Relaxed structures: amorphous Sb60Si10S30

A learned potential made each cell by melting and quenching, and DFT then relaxed it at 0 K.

A cell of the glass, with its volume free (30 S, 60 Sb and 10 Si atoms), relaxed in r2SCAN+rVV10:
100
Lattice="14.4327 0 0 0 14.4327 0 0 0 14.4327" pbc="T T T"
Sb 7.403 0.879 0.336
Sb 5.8 4.328 0.415
Sb 11.492 1.785 0.741
Sb 4.536 1.851 1.329
Sb 2.646 6.98 1.364
Si 11.624 7.581 1.388
Sb 4.397 11.334 1.418
Sb 8.24 3.326 1.578
Sb 0.923 14.343 1.605
S 10.434 9.287 1.755
S 10.735 5.68 1.919
Sb 12.877 12.954 1.907
S 7.149 13.546 2.231
S 13.972 3.929 2.441
S 2.898 3.243 2.533
Sb 9.795 13.154 2.548
S 13.407 7.313 2.561
Sb 4.408 5.19 2.817
Sb 13.653 10.42 2.844
Si 12.54 5.421 2.994
S 9.915 0.842 3.585
S 7.665 6.467 3.874
Sb 1.775 11.1 3.941
Sb 2.239 8.257 3.984
Sb 10.631 10.139 4.133
S 6.505 1.953 4.179
Si 6.538 14.244 4.211
S 4.535 13.592 4.311
Si 13.65 3.35 4.474
S 8.056 9.882 4.6
S 12.929 1.375 4.68
S 12.229 4.844 5.015
Si 8.609 7.949 5.13
S 10.741 7.875 5.121
S 1.484 14.266 5.362
S 7.678 13.165 5.619
S 0.884 3.311 5.804
Si 7.483 5.485 5.756
S 8.801 3.822 5.914
Sb 4.321 7.754 5.92
Sb 0.076 7.867 5.927
Si 0.148 1.286 6.039
S 11.358 13.045 5.973
Sb 3.739 0.697 6.144
Sb 9.524 0.307 6.22
Si 6.92 2.771 6.153
S 5.64 4.519 6.192
Sb 4.327 10.627 6.322
Sb 0.201 10.747 6.327
S 7.939 7.134 7.032
S 6.732 1.462 7.691
Sb 2.194 7.295 7.81
S 10.019 10.378 7.838
Si 10.873 12.376 7.927
S 13.927 0.815 7.989
Sb 12.017 2.435 8.234
Sb 11.281 6.564 8.281
Sb 6.37 10.265 8.305
Sb 2.326 10.369 8.323
Sb 3.219 13.388 8.412
S 9.586 13.789 8.735
S 12.865 8.433 8.781
Sb 13.58 4.812 8.927
Sb 3.666 2.641 9.055
S 12.596 11.88 9.129
Si 11.544 10.026 9.277
Sb 4.375 5.515 9.469
Sb 5.778 12.872 9.545
Sb 8.715 4.01 9.62
Sb 4.711 8.947 10.28
Sb 1.123 2.429 10.354
Sb 10.039 6.259 10.925
Sb 5.51 1.795 11.121
Sb 11.999 1.835 11.054
S 10.824 9.636 11.234
Sb 8.494 10.554 11.238
Sb 6.469 4.608 11.317
Sb 0.698 7.321 11.252
Sb 1.892 14.116 11.342
Sb 7.167 7.934 11.36
Sb 9.158 1.892 11.539
Sb 4.184 11.509 11.532
Sb 12.36 4.692 11.563
S 0.784 9.678 11.733
Sb 13.429 13.617 12.035
Sb 3.26 6.147 12.074
Sb 1.699 3.854 12.793
Sb 3.422 1.617 13.096
Sb 9.921 3.725 13.637
Sb 13.92 6.073 13.643
Sb 5.933 12.321 13.631
S 12.012 7.759 13.766
Sb 14.06 1.319 13.856
Sb 12.569 11.547 13.866
Sb 8.163 10.62 14.115
Sb 4.139 8.947 14.245
Sb 9.943 14.026 14.18
Sb 6.891 7.994 14.259
Sb 2.132 12.362 14.302
Sb 0.51 9.97 14.356

A cell of the glass, with its volume free (30 S, 60 Sb and 10 Si atoms), relaxed in r2SCAN+rVV10:
100
Lattice="14.3576 0 0 0 14.3576 0 0 0 14.3576" pbc="T T T"
Sb 6.877 6.24 0.196
Sb 1.16 6.624 0.207
S 0.282 10.549 0.226
S 8.743 10.921 0.198
Sb 1.463 3.817 0.281
Sb 5.779 0.437 0.361
Si 12.52 10.567 0.372
S 0.505 14.086 0.551
Si 10.114 9.523 0.965
S 3.574 0.92 1.387
Sb 10.454 4.701 1.506
Sb 12.229 2.476 1.695
Sb 7.192 9.973 1.927
S 8.937 8.096 1.97
S 6.3 12.964 1.964
S 6.924 1.834 2.059
Sb 4.476 4.554 2.054
Sb 3.344 7.224 2.054
S 11.556 10.452 2.258
S 9.672 13.997 2.806
Si 7.579 0.003 2.967
Sb 14.285 3.973 3.09
Sb 13.989 6.837 3.22
S 2.632 12.31 3.237
Sb 6.781 5.847 3.456
Sb 8.826 3.771 3.703
S 0.719 0.809 4.015
Sb 5.227 9.035 4.418
S 13.658 11.556 4.362
Si 2.42 14.055 4.507
Sb 2.638 3.765 4.588
Sb 11.482 7.45 4.625
Sb 7.787 10.361 4.837
Si 1.359 11.526 4.773
S 4.184 0.787 4.934
Sb 12.903 13.877 4.968
Si 9.529 14.055 4.959
S 7.399 14.32 5.083
Sb 1.781 6.419 5.194
S 1.867 9.617 5.506
Sb 5.314 11.575 5.639
S 10.436 1.512 5.653
Sb 5.174 4.893 5.725
Sb 10.504 5.027 5.716
Sb 12.952 3.447 5.823
S 10.469 12.463 5.892
S 1.85 12.959 6.299
Sb 7.907 7.403 6.742
Sb 4.981 7.544 6.906
Sb 7.108 3.152 7.007
Sb 13.047 7.914 6.967
Sb 1.599 2.413 7.336
Sb 0.046 5.419 7.286
Sb 3.889 0.507 7.493
Sb 2.028 10.401 7.924
Sb 13.499 10.936 7.857
Sb 13.406 13.877 7.931
Sb 9.815 1.632 8.08
Sb 9.206 9.504 8.313
Sb 6.452 10.908 8.277
Sb 8.579 5.194 8.441
S 7.041 13.315 8.475
Sb 3.133 4.484 8.627
Sb 12.146 3.428 8.768
S 1.65 8.124 8.799
Sb 10.708 13.357 8.846
Sb 5.236 2.502 9.092
Sb 11.396 7.623 9.272
Sb 14.339 1.894 9.846
S 3.474 12.726 9.957
Sb 4.808 7.53 10.119
Sb 12.678 9.992 10.439
Sb 6.563 5.337 10.566
Sb 13.95 6.051 10.671
Sb 6.426 14.131 10.726
S 8.121 1.655 10.846
S 11.319 0.153 11.061
Sb 1.775 4.158 11.15
Sb 0.842 8.634 11.095
Sb 8.732 9.478 11.167
Sb 5.898 9.963 11.187
Sb 10.394 4.582 11.573
S 0.48 12.586 11.622
Si 2.571 13.17 11.716
Si 9.419 0.336 11.948
S 8.254 12.912 12.004
Sb 8.483 6.714 12.086
S 2.657 0.89 12.333
Sb 3.365 6.463 12.568
Sb 12.549 5.587 13.174
Sb 13.377 2.852 13.395
Sb 5.087 4.29 13.44
S 3.348 12.383 13.615
Si 14.226 12.472 13.656
Sb 8.874 3.403 13.805
S 11.511 8.9 13.804
S 12.11 12.425 13.752
S 9.755 1.07 13.936
Sb 4.983 8.383 14.209
Si 2.516 14.27 14.231

A cell of the glass, with its volume free (30 S, 60 Sb and 10 Si atoms), relaxed in r2SCAN+rVV10:
100
Lattice="14.6109 0 0 0 14.6109 0 0 0 14.6109" pbc="T T T"
Sb 3.262 8.076 0.184
Sb 8.885 0.023 0.438
Sb 2.584 0.287 0.406
Sb 6.121 8.354 0.447
Sb 3.145 11.022 0.438
Si 12.062 12.759 0.353
S 14.176 12.701 0.765
S 11.341 0.081 0.915
Sb 8.23 2.894 0.968
S 10.989 11.155 1.107
S 11.199 4.006 1.443
Sb 3.598 2.813 1.456
Si 10.414 6.035 1.493
S 0.102 4.422 1.781
Sb 5.679 10.899 1.844
S 12.209 6.939 2.318
Sb 5.304 14.177 2.546
Si 12.781 4.892 2.552
S 8.745 6.118 2.869
Sb 8.062 13.354 2.904
Sb 2.976 7.383 2.981
Sb 0.595 9.073 2.981
S 0.189 1.197 3.187
S 9.397 9.512 3.173
Sb 2.388 11.327 3.207
Sb 6.133 2.254 3.52
Si 0.153 3.256 3.591
Sb 11.614 10.615 3.674
Sb 4.52 9.59 4.14
Si 9.311 7.698 4.21
S 10.934 12.948 4.197
Sb 8.653 1.129 4.416
S 12.976 4.063 4.502
S 1.833 3.874 4.71
S 14.366 12.606 4.795
Sb 13.522 0.254 5.297
S 10.985 7.068 5.407
Sb 2.52 1.641 5.497
Sb 5.086 13.207 5.74
S 7.81 7.651 5.766
Sb 14.519 8.721 5.788
Sb 7.338 11.421 6.125
Sb 6.408 1.112 6.181
S 8.858 4.34 6.235
Sb 2.429 7.408 6.172
Si 10.803 12.423 6.286
S 11.222 10.395 6.366
Si 9.342 6.4 6.561
Sb 0.831 11.387 6.731
S 0.562 1.114 6.956
S 8.93 13.073 7.04
Sb 4.192 3.315 7.171
S 12.111 13.662 7.521
Sb 3.401 13.474 8.093
Sb 2.126 5.211 8.168
Sb 3.478 9.116 8.182
Si 8.962 4.371 8.349
S 9.688 6.367 8.657
Sb 6.71 10.268 8.719
Sb 13.376 11.803 8.75
S 7.555 0.456 9.099
S 10.106 2.77 9.128
Sb 4.02 1.443 9.343
Sb 13.885 7.436 9.297
S 7.125 4.017 9.355
Sb 4.295 6.63 9.536
Sb 13.522 3.2 9.645
Sb 1.017 9.69 9.708
Sb 9.336 10.924 9.706
Si 8.195 2.243 9.989
Sb 4.846 11.968 10.089
Sb 0.356 13.918 10.092
Sb 1.746 3.011 10.16
S 12.08 8.462 10.656
Sb 12.618 0.781 10.979
Sb 7.075 7.628 11.095
Sb 6.368 14.123 11.155
Sb 0.901 6.113 11.311
Sb 2.84 8.244 11.512
Sb 8.935 13.017 11.659
Sb 4.823 3.978 12.001
Sb 9.349 9.18 12.019
S 8.202 1.986 12.058
Sb 12.429 4.207 12.187
S 1.155 12.926 12.246
Sb 5.843 9.859 12.595
S 12.231 12.437 12.796
Sb 1.612 2.068 12.89
Sb 9.081 4.245 13.042
Sb 12.414 8.69 13.102
S 0.076 9.853 13.219
Sb 6.634 5.771 13.281
Si 14.24 11.928 13.355
Sb 13.47 1.872 13.545
Sb 13.894 6.246 13.594
Sb 8.136 11.217 13.718
Sb 2.689 4.566 13.867
Sb 5.734 2.294 14.249
S 9.889 6.717 14.237
Sb 5.224 14.071 14.183

A cell of the glass, with its volume free (30 S, 60 Sb and 10 Si atoms), relaxed in r2SCAN+rVV10:
100
Lattice="14.42 0 0 0 14.42 0 0 0 14.42" pbc="T T T"
Sb 6.49 0.061 0.118
S 4.196 13.448 0.203
S 12.324 14.317 0.177
S 2.931 2.296 0.338
Sb 13.783 1.844 0.636
Sb 7.751 8.825 0.607
Sb 3.42 10.374 0.666
Sb 6.574 6.165 0.888
Sb 2.368 6.893 1.201
Si 2.999 0.366 1.342
Sb 10.758 4.198 1.323
S 6.204 2.984 1.413
Sb 9.434 1.372 1.541
S 1.2 13.769 1.788
Si 4.154 2.833 2.008
Sb 11.94 7.017 2.079
Sb 7.208 12.299 2.12
Sb 14.233 10.088 2.355
Sb 9.984 11.636 2.422
Sb 4.515 8.368 2.566
Sb 9.486 8.34 2.87
Sb 2.203 11.701 2.918
S 3.484 4.61 2.969
Sb 8.395 5.61 3.105
S 3.874 1.077 3.177
Sb 12.45 2.574 3.153
Sb 0.599 7.508 3.419
Sb 11.002 14.224 3.426
Sb 7.577 2.359 3.495
S 12.789 10.915 4.258
Sb 6.717 14.124 4.321
Sb 6.777 10.282 4.372
Sb 0.504 3.055 4.703
Sb 2.838 8.593 4.946
Sb 11.238 5.635 5.102
Sb 4.563 4.198 5.212
Sb 6.562 6.266 5.203
Sb 9.407 11.193 5.235
Sb 9.227 14.075 5.705
Sb 4.612 11.309 6.031
Sb 13.969 5.375 6.102
S 2.787 0.16 6.17
S 10.49 7.784 6.219
Si 13.587 10.578 6.191
S 14.015 1.382 6.309
Sb 9.808 3.406 6.264
S 14.06 8.512 6.547
S 0.795 11.851 6.502
Sb 2.927 6.222 6.583
Si 1.399 1.147 7.411
Si 12.092 8.482 7.451
Sb 6.494 9.628 7.479
Sb 7.949 5.193 7.566
S 11.95 10.639 7.626
Sb 4.765 13.861 7.552
Sb 6.204 2.904 8.032
S 2.171 3.005 8.211
Sb 2.132 10.393 8.164
Sb 5.17 7.167 8.259
Sb 11.114 2.705 8.734
Sb 13.287 4.653 8.817
S 7.784 1.297 9.059
S 0.889 0.219 9.269
Sb 11.867 7.051 9.583
Sb 6.145 11.485 9.655
Sb 3.452 12.47 9.696
Sb 1.596 6.331 9.827
Sb 14.397 10.788 10.029
Si 1.967 1.902 10.078
S 9.301 12.822 10.058
Sb 3.514 8.394 10.242
S 9.615 3.99 10.309
Sb 4.982 3.784 10.54
Sb 8.742 8.508 10.635
S 3.857 1.412 10.825
Si 8.351 2.338 10.825
Sb 14.124 8.116 11.054
S 11.245 10.069 11.062
Sb 6.925 6.19 11.162
S 12.389 13.468 11.181
Si 10.804 12.034 11.395
S 0.672 2.864 11.469
Si 8.668 13.644 11.92
S 6.654 2.764 12.045
Sb 6.761 10.067 12.095
S 9.522 1.171 12.177
S 6.573 13.58 12.196
Sb 1.956 4.828 12.259
Sb 1.503 11.585 12.418
Sb 5.014 7.781 12.618
S 0.974 14.029 12.586
Si 13.435 13.336 13.049
Sb 9.731 7.726 13.222
Sb 12.213 3.561 13.316
S 9.729 12.367 13.259
Sb 8.515 5.14 13.389
S 13.753 11.339 13.654
Sb 12.607 7.969 13.899
Sb 14.151 5.492 14.108
S 1.565 8.86 14.267

A cell of the glass, with its volume free (30 S, 60 Sb and 10 Si atoms), relaxed in r2SCAN+rVV10:
100
Lattice="14.3478 0 0 0 14.3478 0 0 0 14.3478" pbc="T T T"
Sb 7.517 8.69 0.078
S 0.893 9.487 0.127
Sb 0.161 11.93 0.096
S 3.84 11.146 0.226
Sb 2.168 3.247 0.313
Sb 6.903 3.398 0.299
Sb 0.085 1.115 0.641
Sb 7.716 12.35 0.866
Sb 0.328 5.416 1.067
Sb 9.162 1.566 1.493
Sb 8.533 5.448 1.674
S 4.003 3.639 1.938
Sb 6.083 7.03 1.887
S 13.021 11.457 1.96
Sb 11.455 13.421 2.033
Sb 5.91 14.041 2.302
S 2.034 6.5 2.52
Sb 8.717 10.103 2.463
Sb 11.351 3.078 2.562
Sb 10.674 7.41 2.927
S 2.407 0.021 3.273
Sb 13.161 1.004 3.286
Si 2.926 4.776 3.36
S 5.128 12.081 3.568
S 2.107 10.797 3.745
Sb 8.136 0.443 4.001
S 12.61 6.161 3.991
Sb 6.762 8.787 4.107
S 1.432 3.444 4.225
Sb 7.556 4.566 4.244
S 13.392 9.495 4.317
Si 3.187 12.583 4.251
Sb 9.907 12.548 4.431
Si 2.457 1.613 4.744
S 4.237 5.585 4.819
S 4.511 1.99 5.115
Sb 8.842 7.072 5.142
Si 0.516 10.718 5.187
Sb 9.819 3.152 5.289
S 14.164 12.701 5.566
Sb 13.1 7.594 5.936
S 1.165 6.891 5.984
S 3.311 12.774 6.352
Sb 11.259 14.322 6.43
S 1.227 1.247 6.451
S 3.997 8.522 6.585
Sb 4.061 3.907 6.661
S 10.584 5.025 6.732
Sb 6.765 13.821 6.786
Si 1.364 13.488 6.882
Sb 9.958 10.276 7.079
Sb 12.657 3.713 7.221
S 6.494 4.106 7.216
S 0.904 10.137 7.226
Si 1.988 8.327 7.271
Sb 8.998 1.341 7.55
S 7.08 7.727 7.875
Sb 7.611 11.491 8.298
Si 5.048 8.088 8.371
Sb 11.589 12.259 8.437
Sb 4.933 1.011 8.486
S 13.764 5.435 8.528
Si 6.65 5.727 8.617
S 1.164 13.14 8.893
S 4.647 6.183 9.29
S 1.875 7.814 9.406
Sb 11.131 2.616 9.462
Sb 10.653 8.67 9.505
S 4.835 9.783 9.657
Sb 13.163 0.657 9.946
Sb 1.333 2.196 9.912
S 8.153 5.082 9.889
Sb 13.199 9.888 10.122
Sb 3.952 13.253 10.115
Sb 9.334 12.843 10.189
Sb 7.005 2.006 10.322
Sb 12.083 5.457 10.525
Si 3.041 9.173 10.614
Sb 4.625 3.417 11.258
Sb 9.006 10.163 11.334
S 1.987 10.844 11.419
Sb 14.189 3.781 11.812
Sb 2.083 0.223 11.884
Sb 7.912 6.824 11.923
Sb 13.61 7.571 11.852
Sb 6.324 13.996 11.868
Sb 12.545 11.734 12.275
S 3.635 8.306 12.489
Sb 8.817 2.886 12.571
Sb 12.222 0.493 12.769
Sb 1.582 5.806 12.81
Sb 5.595 5.45 13.065
Sb 10.294 5.601 13.086
Sb 9.327 0.168 13.23
Sb 4.4 1.365 13.259
Si 2.596 9.978 13.33
Sb 6.012 10.98 13.315
Sb 10.62 10.301 13.749
Sb 12.493 3.126 14.099
Sb 11.931 7.752 14.189

A cell of the glass, with its volume free (30 S, 60 Sb and 10 Si atoms), relaxed in r2SCAN+rVV10:
100
Lattice="14.3602 0 0 0 14.3602 0 0 0 14.3602" pbc="T T T"
S 10.607 1.915 0.023
Sb 4.344 13.171 0.125
Sb 1.405 8.51 0.23
Sb 4.975 9.052 0.413
S 7.667 14.313 0.501
Si 8.534 1.863 0.583
Sb 4.767 2.701 0.659
S 10.108 5.34 0.747
Sb 2.488 0.965 0.828
Sb 11.339 11.285 0.923
Sb 7.116 10.965 0.971
S 12.405 13.59 1.024
Sb 3.414 5.183 1.151
S 10.491 8.406 1.339
S 3.11 11.462 1.412
Sb 0.855 12.534 1.509
Sb 0.954 3.83 1.828
Sb 13.855 9.997 1.824
Sb 11.488 4.283 2.534
Si 7.401 0.296 2.635
Sb 13.717 6.133 2.558
S 8.154 2.311 2.655
Sb 6.219 5.889 2.725
Sb 11.453 0.297 3.015
Sb 9.483 9.707 3.196
S 5.41 14.29 3.236
Sb 2.493 7.187 3.348
Sb 5.068 8.383 3.418
S 13.641 1.356 3.508
Sb 6.334 12 3.835
S 8.526 13.3 3.797
S 1.303 12.855 4.118
Sb 2.339 2.838 4.152
Sb 8.319 7.277 4.298
Sb 12.012 9.603 4.625
S 12.151 13.02 4.743
Si 14.037 14.016 4.726
Sb 10.139 5.201 4.921
Sb 5.521 4.177 5.02
Sb 1.218 9.327 4.97
Sb 2.964 5.306 5.588
Sb 12.295 6.942 5.696
Sb 3.657 10.531 5.91
S 8.32 10.555 6.207
S 13.079 3.601 6.263
Sb 1.002 2.774 6.717
Sb 4.803 8.017 6.681
S 0.175 0.242 6.77
S 7.025 5.332 6.769
Sb 2.74 13.915 6.812
S 5.592 0.098 7.032
Sb 0.834 7.357 7.027
Sb 10.722 10.641 7.035
Sb 7.748 8.323 7.083
S 8.239 2.258 7.226
S 11.365 0.93 7.626
Sb 14.094 11.351 8.037
Si 12.222 2.866 8.088
Sb 10.967 7.938 8.079
Si 7.144 3.792 8.211
S 8.726 13.355 8.335
S 5.077 3.353 8.45
Si 9.406 1.001 8.495
S 10.74 4.359 8.502
Sb 2.613 11.501 8.461
Si 4.908 1.264 8.707
Si 6.582 13.364 8.662
S 5.832 11.492 8.842
S 2.815 1.012 8.891
Sb 2.966 7.997 8.993
Sb 13.594 8.745 9.204
Sb 2.415 5.188 9.399
S 13.603 2.749 9.68
S 7.825 4.573 10.096
Sb 13.95 5.285 10.06
S 6.152 0.461 10.22
Si 9.755 3.664 10.258
Sb 8.061 9.677 10.28
Sb 13.731 13.136 10.27
S 9.6 1.57 10.539
Sb 11.193 11.825 10.465
Sb 5.821 7.885 11.027
Sb 10.026 7.907 11.426
Sb 1.631 9.343 11.836
Sb 12.27 9.583 11.825
Sb 3.22 13.272 11.766
S 10.846 4.463 11.907
Sb 4.401 10.169 11.991
Sb 4.21 2.974 12.18
Sb 2.965 5.616 12.288
Sb 1.804 1.401 12.426
Sb 7.483 11.637 12.364
Sb 0.8 12.042 12.562
Sb 0.33 4.605 12.78
Sb 10.111 12.667 12.945
S 7.813 3.273 13.509
Si 9.885 3.803 13.688
Sb 6.614 6.903 13.758
Sb 8.747 8.806 13.885
Sb 13.464 6.875 14.102
